Relaxed structures: MgP2

In MgP2, one P atom in 48 (3-fold site) was replaced by Sb or Pb. All runs used one cell of 72 atoms, in which the atoms and the lattice relaxed.

MgP2 (Cmce), relaxed in HSE06:
{"group": "Cmce", "cell": {"a": 7.425, "b": 8.327, "c": 10.85}, "sites": [["Mg", "4a", 0, 0, 0], ["Mg", "8f", 0, 0.1863, 0.3578], ["P", "8f", 0, 0.221, 0.6154], ["P", "16g", 0.2298, 0.0623, 0.6501]]}

MgP2 (Cmce), relaxed in r2SCAN+rVV10:
{"group": "Cmce", "cell": {"a": 7.434, "b": 8.306, "c": 10.852}, "sites": [["Mg", "4a", 0, 0, 0], ["Mg", "8f", 0, 0.1866, 0.3569], ["P", "8f", 0, 0.2212, 0.6139], ["P", "16g", 0.2303, 0.0626, 0.6498]]}

Sb substituting for P (3-fold site) in MgP2 (Cmce), 1 in 48, relaxed in r2SCAN:
72
Lattice="7.474 -8.3777 0.023 -7.474 -8.3777 0.023 -7.474 0.03 -10.9126" pbc="T T T"
Mg -11.211 -12.518 -10.87
P -7.456 -10.72 -9.651
P -3.737 -6.488 -9.663
P -7.492 -2.342 -9.674
Sb -11.211 -6.394 -9.595
Mg -7.48 -14.123 -9.293
P -5.737 -12.033 -9.264
Mg -11.211 -9.905 -9.302
Mg -3.737 -9.88 -9.32
P -5.446 -7.803 -9.253
P -2.028 -7.803 -9.253
Mg -7.468 -5.745 -9.316
P -9.211 -3.656 -9.287
P -5.773 -3.656 -9.268
P -9.175 -12.033 -9.245
P -13.073 -7.984 -9.186
P -9.349 -7.984 -9.186
P -5.463 -11.973 -7.076
P -2.011 -11.973 -7.076
P -5.728 -7.814 -7.075
P -1.746 -7.814 -7.075
P -5.46 -3.653 -7.094
P -2.014 -3.653 -7.094
Mg -7.417 -9.942 -6.985
Mg -0.057 -9.942 -6.985
P -9.131 -7.921 -7.01
P 1.657 -7.921 -7.01
Mg -3.737 -5.726 -7.021
Mg -3.737 -13.995 -6.798
P -3.737 -10.667 -6.689
P -7.465 -6.54 -6.657
P -0.009 -6.54 -6.657
P -3.737 -2.343 -6.696
Mg -11.211 -8.372 -5.452
Mg -7.479 -4.187 -5.456
Mg 0.005 -4.187 -5.456
Mg -3.737 -8.35 -5.421
P -3.737 -14.401 -4.162
P -7.466 -10.233 -4.162
P -0.008 -10.233 -4.162
P -3.737 -5.993 -4.232
Mg -7.461 -6.824 -3.882
Mg -0.013 -6.824 -3.882
Mg -3.737 -2.608 -3.905
P -5.455 -13.08 -3.773
P -2.019 -13.08 -3.773
Mg -3.737 -10.986 -3.844
P -9.183 -8.902 -3.809
P -5.749 -8.913 -3.781
P -1.725 -8.913 -3.781
P 1.709 -8.902 -3.809
P -5.462 -4.686 -3.83
P -2.012 -4.686 -3.83
Mg -3.737 -6.786 -1.655
P -1.702 -4.691 -1.664
P -1.721 -13.105 -1.597
P 1.702 -13.068 -1.641
P -5.452 -8.885 -1.604
P -2.022 -8.885 -1.604
P 2.014 -8.853 -1.637
P 5.46 -8.853 -1.637
P 1.721 -4.728 -1.62
Mg 0.025 -2.64 -1.559
Mg -0.025 -11.018 -1.536
Mg 3.737 -6.792 -1.528
P 0.012 -14.414 -1.22
P -3.737 -10.203 -1.196
P 3.737 -10.135 -1.237
P -0.012 -6.036 -1.243
Mg 3.737 -12.413 -0.127
Mg 0.035 -8.399 0.022
Mg 7.439 -8.399 0.022

Sb substituting for P (3-fold site) in MgP2 (Cmce), 1 in 48, relaxed in r2SCAN+rVV10:
72
Lattice="7.4592 -8.3526 0.0236 -7.4592 -8.3526 0.0236 -7.4592 0.0309 -10.8805" pbc="T T T"
Mg -11.189 -12.48 -10.838
P -7.439 -10.683 -9.617
P -3.73 -6.465 -9.635
Sb -11.189 -6.373 -9.57
P -7.479 -2.331 -9.641
Mg -7.462 -14.085 -9.264
Mg -11.189 -9.882 -9.277
Mg -3.73 -9.855 -9.294
Mg -7.457 -5.733 -9.288
P -9.197 -3.647 -9.263
P -9.159 -12 -9.221
P -5.721 -12 -9.239
P -13.043 -7.962 -9.164
P -9.335 -7.962 -9.164
P -5.436 -7.782 -9.229
P -2.024 -7.782 -9.229
P -5.76 -3.647 -9.245
P -5.451 -3.644 -7.07
P -2.008 -3.644 -7.07
P -5.457 -11.944 -7.048
P -2.002 -11.944 -7.048
Mg -7.406 -9.915 -6.96
Mg -0.054 -9.915 -6.96
P -9.117 -7.895 -6.987
P 1.658 -7.895 -6.987
P -5.72 -7.793 -7.049
P -1.739 -7.793 -7.049
Mg -3.73 -5.714 -7
Mg -3.73 -13.965 -6.777
P -3.73 -10.637 -6.672
P -3.73 -2.331 -6.678
P -7.452 -6.512 -6.636
P -0.008 -6.512 -6.636
Mg -11.189 -8.346 -5.435
Mg -3.73 -8.327 -5.407
Mg -7.463 -4.172 -5.438
Mg 0.004 -4.172 -5.438
P -3.73 -5.981 -4.224
P -3.73 -14.363 -4.144
P -7.45 -10.203 -4.146
P -0.009 -10.203 -4.146
Mg -7.445 -6.796 -3.869
Mg -0.014 -6.796 -3.869
Mg -3.73 -2.593 -3.895
P -5.445 -13.038 -3.765
P -2.014 -13.038 -3.765
Mg -3.73 -10.949 -3.837
P -9.167 -8.87 -3.802
P -5.734 -8.881 -3.773
P -1.725 -8.881 -3.773
P 1.707 -8.87 -3.802
P -5.448 -4.669 -3.822
P -2.011 -4.669 -3.822
Mg -3.73 -6.76 -1.651
P -1.698 -4.675 -1.655
P -1.716 -13.063 -1.587
P 1.698 -13.027 -1.632
P -5.444 -8.855 -1.595
P -2.016 -8.855 -1.595
P 2.006 -8.823 -1.629
P 5.453 -8.823 -1.629
P 1.716 -4.71 -1.61
Mg 0.024 -2.626 -1.55
Mg -0.024 -10.978 -1.527
Mg 3.73 -6.768 -1.522
P 0.013 -14.376 -1.212
P -3.73 -10.175 -1.195
P 3.73 -10.106 -1.236
P -0.013 -6.023 -1.235
Mg 3.73 -12.376 -0.127
Mg 0.034 -8.373 0.023
Mg 7.425 -8.373 0.023

Pb substituting for P (3-fold site) in MgP2 (Cmce), 1 in 48, spin-polarized, relaxed in HSE06:
72
Lattice="7.4505 -8.3808 0.034 -7.4505 -8.3808 0.034 -7.4505 0.0445 -10.9006" pbc="T T T"
Mg -7.404 -8.376 -10.851
Mg -0.046 -8.376 -10.851
Mg -11.176 -12.49 -10.819
Pb -11.176 -6.368 -9.701
P -7.419 -10.724 -9.593
P -3.725 -6.478 -9.619
P -7.482 -2.343 -9.627
Mg -7.418 -14.142 -9.267
Mg -3.725 -9.87 -9.285
Mg -11.176 -9.842 -9.278
Mg -7.483 -5.762 -9.301
P -9.198 -3.664 -9.281
P -5.774 -3.673 -9.251
P -9.126 -12.054 -9.217
P -5.703 -12.045 -9.247
P -13.082 -8.01 -9.152
P -9.269 -8.01 -9.152
P -5.427 -7.795 -9.227
P -2.024 -7.795 -9.227
P -5.435 -12.006 -7.064
P -2.016 -12.006 -7.064
P -5.728 -7.821 -7.057
P -1.723 -7.821 -7.057
P -5.444 -3.646 -7.086
P -2.006 -3.646 -7.086
Mg -7.419 -9.933 -6.965
Mg -0.031 -9.933 -6.965
P -9.122 -7.886 -6.976
P 1.671 -7.886 -6.976
Mg -3.725 -5.709 -7.019
Mg -3.725 -14.025 -6.679
P -3.725 -10.694 -6.666
P -3.725 -2.331 -6.712
P -7.446 -6.529 -6.634
P -0.005 -6.529 -6.634
Mg -3.725 0.001 -5.452
Mg -7.437 -12.553 -5.416
Mg -3.725 -8.354 -5.416
Mg -7.464 -4.173 -5.45
P -3.725 -5.95 -4.275
P -3.725 -14.403 -4.082
P -7.441 -10.236 -4.117
P -0.01 -10.236 -4.117
Mg -7.44 -6.818 -3.879
Mg -0.01 -6.818 -3.879
Mg -3.725 -2.593 -3.904
Mg -3.725 -10.985 -3.823
P -9.147 -8.893 -3.791
P -5.731 -8.909 -3.761
P -1.72 -8.909 -3.761
P 1.696 -8.893 -3.791
P -5.448 -4.659 -3.83
P -2.002 -4.659 -3.83
P -5.438 -13.073 -3.735
P -2.012 -13.073 -3.735
Mg -3.725 -6.779 -1.802
P -1.697 -4.694 -1.665
P -1.704 -13.103 -1.564
P 1.697 -13.075 -1.631
P -5.428 -8.866 -1.587
P -2.023 -8.866 -1.587
P 2.004 -8.835 -1.625
P 5.447 -8.835 -1.625
P 1.704 -4.722 -1.598
Mg -0.022 -11.024 -1.501
Mg 3.725 -6.782 -1.484
Mg 0.022 -2.643 -1.535
P -0.017 -6.049 -1.254
P 0.017 -14.429 -1.22
P -3.725 -10.192 -1.183
P 3.725 -10.111 -1.242
Mg 3.725 -12.366 -0.143

Pb substituting for P (3-fold site) in MgP2 (Cmce), 1 in 48, spin-polarized, relaxed in PBEsol:
72
Lattice="7.4329 -8.3176 0.0392 -7.4329 -8.3176 0.0392 -7.4329 0.051 -10.8708" pbc="T T T"
Mg -11.149 -12.39 -10.785
Mg -7.396 -8.297 -10.818
Mg -0.037 -8.297 -10.818
Pb -11.149 -6.344 -9.75
P -7.399 -10.628 -9.573
P -3.716 -6.418 -9.612
P -7.467 -2.31 -9.612
Mg -7.471 -5.719 -9.258
P -9.199 -3.639 -9.263
Mg -7.394 -14.036 -9.218
P -9.111 -11.962 -9.192
P -5.667 -11.956 -9.224
Mg -11.149 -9.784 -9.232
Mg -3.716 -9.805 -9.246
P -5.422 -7.738 -9.208
P -2.011 -7.738 -9.208
P -5.755 -3.644 -9.231
P -13.058 -7.955 -9.097
P -9.24 -7.955 -9.097
P -5.441 -3.622 -7.055
P -1.992 -3.622 -7.055
P -5.423 -11.927 -7.029
P -2.009 -11.927 -7.029
P -5.703 -7.762 -7.027
P -1.73 -7.762 -7.027
Mg -3.716 -5.675 -7.012
Mg -7.389 -9.869 -6.935
Mg -0.044 -9.869 -6.935
P -9.101 -7.844 -6.914
P 1.668 -7.844 -6.914
Mg -3.716 -13.971 -6.72
P -3.716 -2.307 -6.67
P -3.716 -10.611 -6.611
P -7.427 -6.471 -6.595
P -0.006 -6.471 -6.595
Mg -7.412 -12.457 -5.395
Mg -0.02 -12.457 -5.395
Mg -3.716 -8.282 -5.388
Mg -3.716 0.004 -5.418
P -3.716 -5.897 -4.279
P -3.716 -14.297 -4.09
P -7.421 -10.166 -4.116
P -0.012 -10.166 -4.116
Mg -7.417 -6.747 -3.85
Mg -0.016 -6.747 -3.85
Mg -3.716 -2.557 -3.868
Mg -3.716 -10.895 -3.799
P -9.127 -8.814 -3.786
P -5.71 -8.831 -3.754
P -1.723 -8.831 -3.754
P 1.694 -8.814 -3.786
P -5.448 -4.605 -3.829
P -1.985 -4.605 -3.829
P -5.434 -12.968 -3.724
P -1.999 -12.968 -3.724
Mg -3.716 -6.708 -1.798
P -1.692 -4.634 -1.656
P 1.692 -12.952 -1.617
P -5.421 -8.789 -1.57
P -2.012 -8.789 -1.57
P 1.986 -8.746 -1.609
P 5.447 -8.746 -1.609
P 1.71 -4.682 -1.58
P -1.71 -13 -1.541
Mg -0.031 -10.92 -1.505
Mg 3.716 -6.712 -1.5
Mg 0.031 -2.602 -1.544
P 0.022 -14.324 -1.188
P -3.716 -10.122 -1.16
P 3.716 -10.017 -1.215
P -0.022 -6.006 -1.227
Mg 3.716 -12.276 -0.154

Pb substituting for P (3-fold site) in MgP2 (Cmce), 1 in 48, spin-polarized, relaxed in r2SCAN:
72
Lattice="7.4749 -8.3918 0.0332 -7.4749 -8.3918 0.0332 -7.4749 0.0434 -10.93" pbc="T T T"
Mg -7.429 -8.387 -10.879
Mg -0.046 -8.387 -10.879
Mg -11.212 -12.511 -10.849
P -3.737 -6.487 -9.657
Pb -11.212 -6.368 -9.742
P -7.507 -2.35 -9.671
P -7.442 -10.741 -9.637
Mg -7.444 -14.16 -9.285
P -5.718 -12.056 -9.272
Mg -11.212 -9.853 -9.296
Mg -3.737 -9.883 -9.303
P -5.447 -7.801 -9.252
P -2.028 -7.801 -9.252
Mg -7.506 -5.768 -9.318
P -9.232 -3.664 -9.306
P -5.791 -3.672 -9.276
P -9.159 -12.064 -9.243
P -13.125 -8.012 -9.179
P -9.3 -8.012 -9.179
P -5.456 -12.014 -7.081
P -2.019 -12.014 -7.081
P -5.745 -7.826 -7.076
P -1.73 -7.826 -7.076
P -5.464 -3.644 -7.105
P -2.011 -3.644 -7.105
Mg -7.446 -9.943 -6.995
Mg -0.029 -9.943 -6.995
P -9.155 -7.888 -6.998
P 1.68 -7.888 -6.998
Mg -3.737 -5.715 -7.045
Mg -3.737 -14.041 -6.714
P -3.737 -10.708 -6.67
P -3.737 -2.332 -6.717
P -7.47 -6.539 -6.636
P -0.005 -6.539 -6.636
Mg -7.488 -4.178 -5.464
Mg -3.737 0.002 -5.467
Mg -7.462 -12.57 -5.431
Mg -3.737 -8.366 -5.432
P -3.737 -5.965 -4.294
P -3.737 -14.423 -4.111
P -7.465 -10.248 -4.145
P -0.009 -10.248 -4.145
Mg -7.466 -6.83 -3.879
Mg -0.009 -6.83 -3.879
Mg -3.737 -2.601 -3.907
Mg -3.737 -11.004 -3.828
P -9.18 -8.912 -3.801
P -5.747 -8.927 -3.773
P -1.728 -8.927 -3.773
P 1.705 -8.912 -3.801
P -5.467 -4.675 -3.839
P -2.007 -4.675 -3.839
P -5.458 -13.098 -3.747
P -2.017 -13.098 -3.747
Mg -3.737 -6.793 -1.809
P -1.703 -4.704 -1.67
P -1.713 -13.126 -1.57
P 1.703 -13.096 -1.637
P -5.448 -8.889 -1.592
P -2.027 -8.889 -1.592
P 2.008 -8.853 -1.629
P 5.466 -8.853 -1.629
P 1.713 -4.734 -1.604
Mg 0.024 -2.647 -1.552
Mg -0.024 -11.039 -1.518
Mg 3.737 -6.793 -1.501
P 0.017 -14.447 -1.209
P -3.737 -10.211 -1.176
P 3.737 -10.123 -1.231
P -0.017 -6.056 -1.242
Mg 3.737 -12.383 -0.147

Pb substituting for P (3-fold site) in MgP2 (Cmce), 1 in 48, spin-polarized, relaxed in r2SCAN+rVV10:
72
Lattice="7.4572 -8.3558 0.0338 -7.4572 -8.3558 0.0338 -7.4572 0.044 -10.9028" pbc="T T T"
Mg -7.412 -8.348 -10.853
Mg -0.045 -8.348 -10.853
Mg -11.186 -12.457 -10.823
Pb -11.186 -6.349 -9.727
P -7.423 -10.691 -9.613
P -3.729 -6.458 -9.636
P -7.491 -2.335 -9.647
Mg -7.426 -14.103 -9.261
P -5.701 -12.01 -9.252
Mg -11.186 -9.825 -9.271
Mg -3.729 -9.849 -9.278
Mg -7.489 -5.747 -9.295
P -9.213 -3.654 -9.285
P -5.775 -3.658 -9.256
P -9.139 -12.013 -9.222
P -13.094 -7.988 -9.154
P -9.277 -7.988 -9.154
P -5.435 -7.773 -9.232
P -2.022 -7.773 -9.232
P -5.443 -11.972 -7.06
P -2.014 -11.972 -7.06
P -5.731 -7.797 -7.056
P -1.727 -7.797 -7.056
P -5.454 -3.632 -7.084
P -2.004 -3.632 -7.084
Mg -7.428 -9.906 -6.976
Mg -0.029 -9.906 -6.976
P -9.138 -7.855 -6.975
P 1.681 -7.855 -6.975
Mg -3.729 -5.696 -7.03
Mg -3.729 -14 -6.705
P -3.729 -2.321 -6.694
P -3.729 -10.663 -6.649
P -7.453 -6.505 -6.622
P -0.004 -6.505 -6.622
Mg -7.472 -4.159 -5.45
Mg -7.442 -12.515 -5.417
Mg -3.729 -8.33 -5.418
Mg -3.729 0.002 -5.449
P -3.729 -5.939 -4.288
P -3.729 -14.366 -4.099
P -7.447 -10.204 -4.138
P -0.01 -10.204 -4.138
Mg -7.447 -6.79 -3.868
Mg -0.01 -6.79 -3.868
Mg -3.729 -2.583 -3.894
Mg -3.729 -10.952 -3.819
P -9.159 -8.866 -3.795
P -5.731 -8.882 -3.766
P -1.726 -8.882 -3.766
P 1.702 -8.866 -3.795
P -5.457 -4.649 -3.833
P -2 -4.649 -3.833
P -5.447 -13.038 -3.738
P -2.01 -13.038 -3.738
Mg -3.729 -6.755 -1.806
P -1.702 -4.678 -1.662
P -1.71 -13.063 -1.561
P 1.702 -13.034 -1.629
P -5.437 -8.845 -1.585
P -2.02 -8.845 -1.585
P 2 -8.81 -1.622
P 5.457 -8.81 -1.622
P 1.71 -4.707 -1.595
Mg -0.022 -10.982 -1.514
Mg 3.729 -6.758 -1.498
Mg 0.022 -2.626 -1.548
P 0.018 -14.387 -1.2
P -3.729 -10.169 -1.171
P 3.729 -10.08 -1.227
P -0.018 -6.031 -1.234
Mg 3.729 -12.332 -0.144
